Relaxed surfaces of ScGaB2O6 (R-3)

Miller indices refer to the conventional cell with roughly a = 4.7 Å, c = 15.0 Å. A slab's termination, or an adsorbate's site, needn't be the most stable one. Unless it was free, the lattice is the bulk crystal's, which may come from another functional.

A (10-10) slab (16 B, 8 Ga, 48 O and 8 Sc atoms), relaxed in r2SCAN:
80
Lattice="4.6589 0 0 0 14.8084 0 0 0 24.6731" pbc="T T F"
O 3.8 3.091 7.418
O 1.233 1.825 7.546
O 3.454 9.306 7.491
O 0.857 10.587 7.5
O 1.758 5.695 7.673
O 3.014 12.906 7.727
B 4.594 2.01 7.821
Sc 4.611 4.875 7.915
B 0.06 9.448 7.857
Ga 4.633 12.133 8.025
O 3.9 1.209 8.746
B 2.279 6.188 8.823
O 0.699 8.613 8.777
O 0.99 13.498 8.791
Ga 2.373 2.388 8.891
O 3.656 6.383 8.904
B 2.376 13.322 8.852
Sc 2.313 9.869 8.981
O 0.915 3.738 9.303
O 3.929 11.11 9.452
O 1.548 6.306 10.007
O 3.367 3.727 10.119
O 2.991 13.53 10.088
Sc 0.011 0.006 10.252
Ga 4.647 7.492 10.255
O 1.672 1.298 10.437
B 0.06 3.636 10.369
O 1.388 11.23 10.435
O 3.066 8.612 10.539
B 0.025 11.172 10.581
Sc 2.293 4.988 11.509
O 0.626 3.636 11.6
O 0.956 8.609 11.642
B 2.314 1.299 11.66
O 3.695 1.262 11.696
O 4.018 6.236 11.732
B 2.337 8.571 11.711
Ga 2.36 12.387 11.677
O 3.994 11.194 11.752
O 0.738 13.552 11.837
O 1.591 1.256 12.836
O 2.995 3.615 12.921
O 2.97 8.572 12.941
Ga 4.628 2.421 12.996
O 1.373 6.199 13.031
B 4.651 6.238 12.962
B 0.016 13.51 13.013
O 3.293 13.546 12.977
O 1.703 11.173 13.073
Sc 0.036 9.821 13.164
B 2.305 3.636 14.092
O 3.923 6.196 14.134
O 0.942 3.578 14.238
O 0.657 13.51 14.236
B 2.269 11.173 14.304
Ga 2.341 7.316 14.418
Sc 2.318 14.803 14.421
O 3.997 1.279 14.586
O 3.621 11.082 14.554
O 0.782 8.502 14.667
O 3.059 3.698 15.221
O 1.414 11.071 15.37
Sc 0.016 4.94 15.692
B 4.613 1.486 15.821
O 3.332 8.425 15.769
B 0.05 8.62 15.85
Ga 4.616 12.42 15.782
O 1.34 1.311 15.882
O 1.631 6.195 15.896
O 3.089 13.599 15.927
Ga 2.355 2.675 16.648
B 2.27 5.361 16.816
Sc 2.377 9.934 16.758
O 3.975 1.902 16.947
B 2.394 12.798 16.852
O 0.571 9.113 17
O 1.096 12.983 17.127
O 1.472 4.221 17.173
O 3.534 5.503 17.182
O 3.188 11.717 17.255

A (01-12) slab (6 B, 3 Ga, 18 O and 3 Sc atoms), relaxed in r2SCAN:
30
Lattice="4.6589 0 0 0 5.6214 0 0 0 25.4461" pbc="T T F"
O 1.16 4.739 7.666
B 4.525 4.719 8.009
O 3.692 0.219 8.195
O 3.863 3.546 8.403
Ga 2.319 4.575 9.111
Sc 4.557 1.772 9.205
O 1.662 2.752 9.834
O 0.853 0.001 10.085
O 3.321 4.992 10.87
O 3.672 2.22 10.99
B 2.29 2.259 10.965
B 0.039 4.971 10.97
O 1.594 1.727 12.02
O 0.646 4.348 12.044
Ga 0 2.64 12.723
Sc 2.329 5.451 12.723
O 4.013 0.933 13.402
O 3.065 3.553 13.426
B 4.62 0.309 14.476
B 2.369 3.022 14.481
O 0.987 3.061 14.456
O 1.338 0.288 14.577
O 3.806 5.279 15.361
O 2.997 2.529 15.612
Sc 0.102 3.509 16.241
Ga 2.34 0.705 16.335
O 0.796 1.735 17.043
O 0.967 5.062 17.251
B 0.134 0.562 17.437
O 3.499 0.542 17.78

A (11-20) slab (10 B, 5 Ga, 30 O and 5 Sc atoms), relaxed in r2SCAN:
50
Lattice="5.6214 0 0 1.7602 7.0857 0 0 0 26.1253" pbc="T T F"
O 5.177 2.374 7.642
O 1.427 0.858 7.666
O 5.032 5.224 7.791
B 0.52 1.671 8.297
Sc 3.855 3.559 8.378
B 6.246 5.28 8.499
Ga 2.774 0.029 8.586
O 1.528 4.289 8.838
O 6.362 6.567 9.024
O 3.234 1.791 9.39
O 0.531 1.778 9.735
O 3.568 6.28 10.023
O 4.706 4.189 10.177
B 3.165 1.784 10.747
Ga 0.879 3.483 10.664
Sc 5.607 0.059 10.767
B 4.158 5.299 10.785
O 2.586 2.857 11.387
O 3.713 0.741 11.462
O 6.886 5.217 11.627
O 4.135 5.384 12.145
O 5.553 2.801 12.343
O 1.078 0.735 12.475
B 6.853 5.254 13.009
Ga 2.811 0 13.063
B 0.529 1.831 13.116
Sc 3.691 3.543 13.063
O 6.304 6.35 13.65
O 1.828 4.285 13.782
O 3.247 1.702 13.98
O 0.495 1.869 14.498
O 4.796 4.229 14.738
O 3.669 6.344 14.663
B 3.224 1.787 15.34
B 4.217 5.301 15.378
Sc 1.774 7.027 15.358
Ga 6.502 3.603 15.461
O 2.676 2.897 15.948
O 3.814 0.806 16.102
O 6.851 5.308 16.39
O 4.147 5.295 16.735
O 1.019 0.519 17.101
O 5.854 2.797 17.288
Ga 4.607 7.056 17.539
B 1.136 1.806 17.626
Sc 3.526 3.526 17.747
B 6.862 5.415 17.828
O 2.35 1.862 18.334
O 2.204 4.711 18.483
O 5.955 6.227 18.46
